Relaxed crystal structures

Ge2TeS (P21/m), relaxed in r2SCAN:
{"group": "P2_1/m", "cell": {"a": 5.981, "b": 4.016, "c": 8.498, "beta": 98.33}, "sites": [["Ge", "2e", 0.226, 0.25, 0.4589], ["Ge", "2e", 0.2253, 0.25, 0.9159], ["Te", "2e", 0.7213, 0.25, 0.8564], ["S", "2e", 0.8316, 0.25, 0.3676]]}
